Relaxed structures: Cmcm NbB(010) on P63/mmc Mg(0001)

5 cells of NbB(010) on 6 of Mg(0001), with [001] along [11-20]; the film is strained by −0.7% and −0.8% in the plane and +0.5% along its normal. The learned potential PET-MAD placed the film on the substrate, for up to three pairs of terminations. DFT then relaxed up to 6 Å on each side of the interface, with the rest of the substrate held and the rest of the film rigid, and the same atoms of each slab alone.

The interface (30 B, 30 Mg and 30 Nb atoms), relaxed in r2SCAN+rVV10:
90
Lattice="3.1418 0 0 0 16.3251 0 0 0 38.4" pbc="T T F"
Mg 1.571 0.907 7.2
Mg 0 3.628 7.2
Mg 1.571 6.349 7.2
Mg 0 9.07 7.2
Mg 1.571 11.791 7.2
Mg 0 14.511 7.2
Mg 0.001 1.813 9.816
Mg 1.572 4.534 9.816
Mg 0.001 7.255 9.816
Mg 1.572 9.975 9.816
Mg 0.001 12.696 9.816
Mg 1.572 15.417 9.816
Mg 1.571 0.907 12.413
Mg 0 3.628 12.413
Mg 1.571 6.349 12.413
Mg 0 9.069 12.413
Mg 1.571 11.79 12.413
Mg 0 14.511 12.413
Mg 3.106 1.853 14.773
Mg 1.578 15.282 14.841
Mg 0.006 12.67 14.958
Mg 3.133 7.268 15.074
Mg 1.536 4.509 15.301
Mg 1.552 10.024 15.323
Mg 1.503 0.763 16.966
Mg 3.073 14.902 17.82
Mg 3.071 2.804 17.954
Mg 3.066 5.719 17.974
Mg 3.071 8.842 17.962
Mg 3.057 11.937 17.993
Nb 1.493 0.683 19.888
Nb 1.497 4.015 19.997
Nb 1.494 7.239 19.986
Nb 1.494 10.45 19.99
Nb 1.493 13.705 19.965
B 3.066 2.325 20.753
B 3.066 5.614 20.809
B 3.065 8.845 20.814
B 3.065 12.093 20.787
B 3.064 15.376 20.761
B 1.494 2.321 21.692
B 1.493 12.101 21.735
B 1.493 15.376 21.692
B 1.494 5.606 21.758
B 1.494 8.848 21.757
Nb 3.064 0.687 22.494
Nb 3.065 3.955 22.522
Nb 3.064 7.223 22.546
Nb 3.064 10.482 22.538
Nb 3.064 13.744 22.515
Nb 1.494 2.317 24.378
Nb 1.494 5.583 24.391
Nb 1.494 8.851 24.396
Nb 1.494 12.118 24.387
Nb 1.494 15.383 24.377
B 3.064 0.688 25.136
B 3.064 3.953 25.136
B 3.064 7.218 25.136
B 3.064 10.483 25.136
B 3.064 13.748 25.136
B 1.494 0.688 26.155
B 1.494 3.953 26.155
B 1.494 7.218 26.155
B 1.494 10.483 26.155
B 1.494 13.748 26.155
Nb 3.064 2.321 26.919
Nb 3.064 5.586 26.919
Nb 3.064 8.851 26.919
Nb 3.064 12.116 26.919
Nb 3.064 15.381 26.919
Nb 1.494 0.685 28.738
Nb 1.494 3.95 28.738
Nb 1.494 7.215 28.738
Nb 1.494 10.48 28.738
Nb 1.494 13.745 28.738
B 3.063 2.319 29.509
B 3.063 5.584 29.509
B 3.063 8.849 29.509
B 3.063 12.114 29.509
B 3.063 15.379 29.509
B 1.491 2.316 30.487
B 1.491 5.58 30.487
B 1.491 8.845 30.487
B 1.491 12.111 30.487
B 1.491 15.376 30.487
Nb 3.061 0.686 31.241
Nb 3.061 3.951 31.241
Nb 3.061 7.217 31.241
Nb 3.061 10.482 31.241
Nb 3.061 13.747 31.241

The strained slab of Cmcm NbB(010) alone (30 B and 30 Nb atoms), relaxed in r2SCAN+rVV10:
60
Lattice="3.1418 0 0 0 16.3251 0 0 0 25.6" pbc="T T F"
Nb 1.489 0.679 7.151
Nb 1.489 3.944 7.151
Nb 1.489 7.209 7.151
Nb 1.489 10.474 7.151
Nb 1.489 13.739 7.151
B 3.06 2.311 7.932
B 3.06 5.576 7.932
B 3.06 8.841 7.932
B 3.06 12.106 7.932
B 3.06 15.371 7.932
B 1.489 2.311 8.874
B 1.489 5.576 8.874
B 1.489 8.841 8.874
B 1.489 12.106 8.874
B 1.489 15.371 8.874
Nb 3.06 0.679 9.669
Nb 3.06 3.944 9.669
Nb 3.06 7.209 9.669
Nb 3.06 10.474 9.669
Nb 3.06 13.739 9.669
Nb 1.489 2.311 11.545
Nb 1.489 5.576 11.545
Nb 1.489 8.841 11.545
Nb 1.489 12.106 11.545
Nb 1.489 15.371 11.545
B 3.06 0.679 12.291
B 3.06 3.944 12.291
B 3.06 7.209 12.291
B 3.06 10.474 12.291
B 3.06 13.739 12.291
B 1.489 0.679 13.31
B 1.489 3.944 13.31
B 1.489 7.209 13.31
B 1.489 10.474 13.31
B 1.489 13.739 13.31
Nb 3.06 2.312 14.075
Nb 3.06 5.577 14.075
Nb 3.06 8.842 14.075
Nb 3.06 12.107 14.075
Nb 3.06 15.372 14.075
Nb 1.49 0.676 15.894
Nb 1.49 3.941 15.894
Nb 1.49 7.206 15.894
Nb 1.49 10.471 15.894
Nb 1.49 13.736 15.894
B 3.058 2.31 16.664
B 3.058 5.575 16.664
B 3.058 8.84 16.664
B 3.058 12.105 16.664
B 3.058 15.37 16.664
B 1.487 2.307 17.643
B 1.487 5.572 17.643
B 1.487 8.837 17.643
B 1.487 12.102 17.643
B 1.487 15.367 17.643
Nb 3.057 0.678 18.396
Nb 3.057 3.943 18.396
Nb 3.057 7.208 18.396
Nb 3.057 10.473 18.396
Nb 3.057 13.738 18.396
